Relaxed surfaces of Nb9PO25 (I-4)

Miller indices refer to the conventional cell with roughly a = 15.7 Å, c = 3.8 Å. A slab's termination, or an adsorbate's site, needn't be the most stable one. Unless it was free, the lattice is the bulk crystal's, which may come from another functional.

A (101) slab (27 Nb, 75 O and 3 P atoms), relaxed in r2SCAN with the first 37 atoms held:
105
Lattice="11.2447 0 0 0.325 11.24 0 0 0 25.8491" pbc="T T F"
O 4.177 5.473 11.03
O 11.245 10.924 11.104
O 6.702 5.097 11.408
O 9.394 3.708 11.556
O 5.349 8.592 11.607
Nb 8.563 5.849 11.725
O 7.983 7.524 11.884
O 3.665 1.095 12.008
P 5.297 5.146 12.033
Nb 7.35 9.528 12.127
O 10.419 6.292 12.209
O 6.613 11.234 12.245
O 1.852 4.96 12.419
O 9.075 9.975 12.523
Nb 5.764 1.866 12.555
O 5.004 3.75 12.606
Nb 0.858 6.994 12.58
O 0.361 8.741 12.772
O 7.414 2.398 12.959
O 2.843 7.566 13.038
Nb 10.92 10.609 12.961
O 5.306 6.267 13.087
O 9.906 1.234 13.166
O 1.197 0.005 13.385
Nb 9.403 2.975 13.392
Nb 4.501 8.107 13.396
O 4.004 10.006 13.547
O 8.406 5.005 13.574
Nb 2.929 0.457 13.747
O 11.072 3.663 13.844
O 6.616 8.893 13.85
O 2.299 2.466 13.965
O 4.933 1.397 14.246
Nb 1.711 4.133 14.17
O 0.864 6.258 14.432
O 3.527 4.841 14.745
O 10.595 10.293 14.819
O 8.123 5.263 7.164
O 6.363 3.344 7.328
O 0.324 0.205 7.382
O 8.694 7.982 7.771
O 11.375 6.997 7.864
O 10.385 4.452 8.049
Nb 9.637 6.227 8.048
O 6.075 9.043 8.042
O 7.053 0.3 8.062
P 7.122 4.504 8.105
O 4.423 1.479 8.306
Nb 8.004 9.621 8.413
Nb 6.19 1.85 8.601
O 6.212 5.445 8.772
O 2.379 5.582 8.787
O 9.669 10.331 8.771
Nb 1.675 7.526 8.943
O 7.97 3.52 9.05
O 3.559 8.029 8.995
Nb 11.489 11.108 9.016
O 1.1 9.255 9.086
O 10.301 1.74 9.361
Nb 5.1 8.893 9.616
O 1.777 0.693 9.683
Nb 10.089 3.482 9.677
O 9.223 5.952 9.819
O 4.543 10.582 9.851
Nb 3.428 1.196 10.051
O 3.157 3.093 10.13
O 7.33 9.374 10.137
O 0.564 4.003 10.265
O 5.829 1.919 10.447
Nb 2.359 4.739 10.413
O 1.424 6.901 10.678
O 6.016 4.6 15.235
O 8.823 2.894 15.283
O 4.523 8.091 15.328
Nb 7.959 5.295 15.507
O 7.348 6.985 15.616
O 2.875 0.338 15.697
P 4.601 4.576 15.837
O 9.765 5.702 15.778
Nb 6.739 8.894 16.01
O 5.998 10.695 15.978
O 1.247 4.215 16.11
O 4.389 3.147 16.413
Nb 0.224 6.45 16.388
Nb 5.107 1.216 16.457
O 8.418 9.386 16.585
Nb 10.291 10.116 16.593
O 2.164 7.08 16.721
O 10.791 8.134 16.707
O 4.487 5.68 16.919
O 9.262 0.562 17.02
Nb 3.854 7.695 17.038
Nb 8.575 2.51 17.081
O 6.741 1.74 17.167
O 7.882 4.278 17.195
O 0.817 10.432 17.314
Nb 2.224 0.031 17.401
O 5.839 8.259 17.473
O 1.449 1.651 17.711
O 3.311 9.345 17.73
O 4.081 0.724 17.907
Nb 0.706 3.596 17.925
O 11.315 5.525 17.964
O 10.095 2.901 18.114
O 1.672 3.829 19.305

A (100) slab (18 Nb, 50 O and 2 P atoms), relaxed in r2SCAN:
70
Lattice="3.8232 0 0 0 15.6709 0 0 0 30.5141" pbc="T T F"
O 3.766 6.34 7.406
O 0.047 14.632 7.477
O 1.934 10 7.778
Nb 1.853 6.108 7.983
O 1.847 4.334 8.368
O 1.939 13.084 8.794
Nb 0.02 13.661 8.867
O 3.804 2.482 9.126
Nb 1.936 10.925 9.213
O 0.024 11.552 9.169
O 1.861 6.898 9.548
Nb 2.002 2.698 9.577
O 1.832 0.814 10.265
O 1.914 9.544 10.517
O 0.113 14.747 10.478
O 2.005 3.521 11.125
P 0.988 0.059 11.307
O 3.779 7.731 11.348
O 1.909 12.188 11.428
Nb 1.764 7.907 11.459
O 0.153 1.07 12.083
O 1.931 6.003 12.203
O 1.801 14.877 12.276
Nb 1.897 12.938 12.998
O 0.072 3.891 13.102
Nb 1.974 4.433 13.066
O 1.857 8.642 13.244
O 3.777 13.209 13.535
O 1.983 2.259 13.739
Nb 0.022 1.783 14.01
O 1.851 11.264 14.07
O 3.807 0.156 14.722
O 2.02 5.09 14.815
Nb 1.867 9.587 14.849
O 1.869 13.885 15.179
O 3.781 9.621 15.335
O 0.109 2.746 15.699
Nb 3.779 13.919 15.666
O 1.895 7.68 15.792
O 3.762 12.243 16.444
Nb 1.934 6.052 16.504
O 0.072 5.576 16.775
O 1.865 10.297 16.979
O 3.769 14.865 17.27
Nb 0.063 3.403 17.448
O 1.983 3.945 17.412
Nb 3.809 10.569 17.516
O 3.713 8.629 18.238
O 0.019 1.833 18.311
O 2.064 6.765 18.431
O 3.821 11.319 19.086
Nb 3.675 15.6 19.055
O 1.868 0.105 19.166
P 2.899 7.776 19.207
O 0.093 4.314 19.389
O 2.025 8.76 20.036
O 0.002 13.962 19.997
O 3.744 7.021 20.249
Nb 0.091 5.137 20.937
O 3.773 0.937 20.966
O 1.935 11.954 21.346
Nb 0.025 12.581 21.301
O 1.892 5.353 21.388
Nb 1.932 9.846 21.647
O 0.028 10.422 21.72
O 3.759 3.501 22.146
Nb 3.765 1.728 22.531
O 0.022 13.507 22.736
O 1.958 8.875 23.037
O 1.854 1.495 23.108

A (101) slab (27 Nb, 75 O and 3 P atoms), relaxed in r2SCAN with the first 37 atoms held:
105
Lattice="11.2447 0 0 0.325 11.24 0 0 0 25.6102" pbc="T T F"
O 2.164 7.521 10.792
O 4.827 6.104 11.104
O 0.325 0.316 11.178
O 7.352 5.728 11.482
O 10.044 4.34 11.63
O 5.999 9.223 11.68
Nb 9.213 6.48 11.799
O 8.633 8.155 11.958
O 4.315 1.727 12.082
P 5.947 5.778 12.107
Nb 7.999 10.159 12.201
O 6.938 0.625 12.319
O 11.069 6.923 12.283
O 2.502 5.592 12.493
Nb 6.414 2.497 12.629
O 9.725 10.607 12.597
O 5.654 4.381 12.68
Nb 1.508 7.626 12.654
O 1.011 9.372 12.846
Nb 0 0 13.035
O 8.064 3.03 13.033
O 3.493 8.198 13.111
O 10.556 1.865 13.24
O 5.956 6.898 13.161
O 1.847 0.636 13.458
Nb 10.053 3.606 13.465
Nb 5.151 8.738 13.469
O 9.056 5.636 13.647
O 4.654 10.637 13.621
Nb 3.579 1.089 13.821
O 0.478 4.294 13.918
O 7.266 9.524 13.924
O 2.949 3.097 14.039
Nb 2.361 4.765 14.244
O 5.583 2.029 14.32
O 1.514 6.889 14.506
O 4.177 5.473 14.819
O 5.893 6.612 6.829
O 0.906 0.507 7.251
O 8.331 6.402 7.582
P 6.776 6.361 7.962
O 9.434 8.865 7.996
O 6.794 9.864 8.043
O 10.674 5.13 8.054
O 0.698 7.558 8.072
O 7.717 1.22 8.247
Nb 10.036 7.088 8.185
O 5.228 2.276 8.464
O 6.642 4.845 8.509
Nb 8.67 10.68 8.565
O 3.097 6.215 8.83
Nb 0.77 0.523 8.948
Nb 7.082 2.994 8.93
O 4.163 8.753 8.882
O 10.363 11.196 8.948
Nb 2.295 8.113 8.994
O 0.129 2.46 9.192
O 6.622 7.361 9.168
O 1.701 9.834 9.213
O 8.799 3.481 9.414
O 2.595 1.194 9.462
Nb 5.849 9.28 9.476
Nb 10.741 4.094 9.587
Nb 4.286 1.652 9.938
O 5.303 11.12 9.943
O 9.766 6.628 9.97
O 8.022 10.149 10.247
O 3.681 3.639 10.256
O 1.129 4.841 10.295
Nb 2.995 5.292 10.415
O 6.411 2.647 10.659
O 11.299 11.055 15.094
O 9.411 3.541 15.379
O 6.694 5.284 15.36
O 5.186 8.784 15.445
Nb 8.636 5.928 15.535
O 8.109 7.619 15.666
O 3.461 1.078 15.877
P 5.257 5.245 15.913
Nb 7.421 9.562 15.991
O 6.321 0.091 16.07
O 1.716 4.348 16.148
O 10.51 6.295 16.06
Nb 5.711 1.867 16.419
Nb 0.936 7.132 16.442
O 5.035 3.838 16.518
O 9.1 10.038 16.589
O 2.876 7.797 16.783
Nb 10.944 10.84 16.789
O 0.303 8.771 16.873
O 5.129 6.366 16.991
O 7.361 2.41 17.119
Nb 9.125 3.166 17.117
Nb 4.59 8.375 17.109
O 9.858 1.233 17.28
O 8.543 4.93 17.322
O 1.163 0.068 17.545
O 6.533 8.892 17.515
Nb 2.969 0.685 17.593
O 3.98 10.124 17.835
Nb 1.328 4.086 17.861
O 4.803 1.434 17.986
O 10.817 3.579 18.095
O 1.29 5.999 18.088
O 2.323 2.515 18.317

A (110) slab (9 Nb, 25 O and 1 P atoms), relaxed in r2SCAN with the first 13 atoms held:
35
Lattice="3.8232 0 0 1.9116 11.081 0 0 0 25.8959" pbc="T T F"
O 1.948 5.422 10.869
O 3.815 0.698 11.211
O 3.857 7.038 11.542
Nb 1.937 7.454 11.879
O 1.92 9.208 12.386
O 3.891 4.382 12.588
Nb 0 0 13.084
O 1.912 0 13.084
O 1.979 6.699 13.581
O 3.831 1.873 13.782
Nb 3.848 3.627 14.289
O 1.945 4.043 14.627
O 1.904 10.383 14.957
O 1.311 4.454 6.999
O 1.721 6.991 7.18
P 1.066 5.731 7.646
O 3.714 8.916 7.678
Nb 1.886 8.929 8.196
O 5.629 10.815 8.477
O 3.973 5.877 8.827
O 1.855 1.594 9.171
Nb 3.843 1.327 9.525
O 1.911 8.237 9.812
O 3.768 3.347 9.962
Nb 3.825 4.947 10.795
O 3.864 5.542 15.285
Nb 1.953 5.983 15.752
O 3.882 2.838 16.27
O 1.97 7.838 16.297
Nb 1.881 9.692 16.625
O 3.865 9.647 17.09
O 1.953 5.233 17.3
O 0.069 0.398 17.701
Nb 3.89 2.184 17.916
O 1.981 2.418 18.496

A (210) slab (27 Nb, 75 O and 3 P atoms), relaxed in r2SCAN with the first 41 atoms held:
105
Lattice="3.8232 0 0 0 35.0412 0 0 0 26.4631" pbc="T T F"
O 0.038 17.173 11.12
O 3.815 21.095 11.234
O 0.067 25.025 11.375
O 1.979 27.537 11.584
O 1.904 31.467 11.725
O 1.949 0.348 11.839
O 0.119 2.953 12.065
O 3.787 6.696 12.293
O 3.79 10.697 12.413
O 1.793 4.671 12.681
O 1.844 8.656 12.736
Nb 1.926 6.692 12.844
Nb 1.887 10.509 12.913
O 1.874 12.624 12.884
Nb 1.897 14.404 12.915
O 0.036 14.955 12.92
O 1.945 16.702 13.047
P 0.956 3.504 13.232
Nb 0.025 17.203 13.235
O 0.008 19.027 13.162
Nb 0 21.025 13.232
O 1.912 21.025 13.232
Nb 0.025 24.847 13.228
O 0.008 23.022 13.301
O 1.945 25.348 13.416
O 0.036 27.094 13.543
Nb 1.897 27.646 13.548
Nb 1.887 31.541 13.55
Nb 1.926 0.316 13.619
O 1.874 29.425 13.579
O 1.844 33.394 13.727
O 1.793 2.337 13.782
O 3.79 31.352 14.051
O 3.787 0.312 14.17
O 0.119 4.055 14.398
O 1.949 6.661 14.624
O 1.904 10.582 14.738
O 1.979 14.512 14.879
O 0.067 17.025 15.088
O 3.815 20.955 15.229
O 0.038 24.877 15.343
O 0.063 25.239 7.394
O 1.946 0.35 7.716
O 3.799 6.736 8.124
O 3.772 10.895 8.376
O 3.722 15.12 8.926
O 1.862 17.141 8.884
O 3.771 19.212 9.032
O 1.881 21.153 8.993
O 3.785 23.09 9.128
Nb 0.041 24.963 9.076
Nb 0.007 17.407 9.345
O 1.961 25.65 9.347
Nb 1.95 0.17 9.399
Nb 0.027 21.176 9.439
O 0.055 27.36 9.373
O 1.971 29.466 9.397
O 0.03 31.358 9.488
O 1.972 33.276 9.518
O 0.036 0.743 9.707
O 0.022 4.505 9.727
O 1.943 2.416 9.807
Nb 3.803 6.777 9.817
Nb 1.971 27.627 9.779
Nb 1.848 31.419 9.85
Nb 3.791 10.54 10.038
P 3.221 14.2 9.957
O 3.796 8.683 10.128
Nb 0.025 2.83 10.172
O 3.799 12.889 10.235
O 1.892 6.532 10.449
O 1.879 10.793 10.724
O 2.1 14.672 10.843
O 2.1 27.378 15.62
O 1.879 31.256 15.739
O 1.892 0.476 16.014
O 3.799 29.161 16.229
Nb 0.025 4.178 16.291
O 3.796 33.366 16.335
Nb 3.791 31.51 16.425
P 3.221 27.849 16.506
Nb 3.803 0.232 16.646
Nb 1.848 10.63 16.613
O 0.022 2.504 16.736
O 1.943 4.592 16.656
Nb 1.971 14.422 16.684
O 0.036 6.265 16.756
O 1.972 8.773 16.945
O 0.03 10.692 16.975
Nb 0.027 20.873 17.024
Nb 1.95 6.838 17.064
O 1.971 12.584 17.067
O 0.055 14.69 17.09
O 1.961 16.399 17.116
Nb 0.007 24.642 17.118
O 3.785 18.959 17.335
Nb 0.041 17.086 17.388
O 3.771 22.838 17.431
O 1.881 20.896 17.47
O 3.722 26.929 17.537
O 1.862 24.909 17.58
O 3.772 31.154 18.087
O 3.799 0.272 18.339
O 1.946 6.659 18.747
O 0.063 16.811 19.069
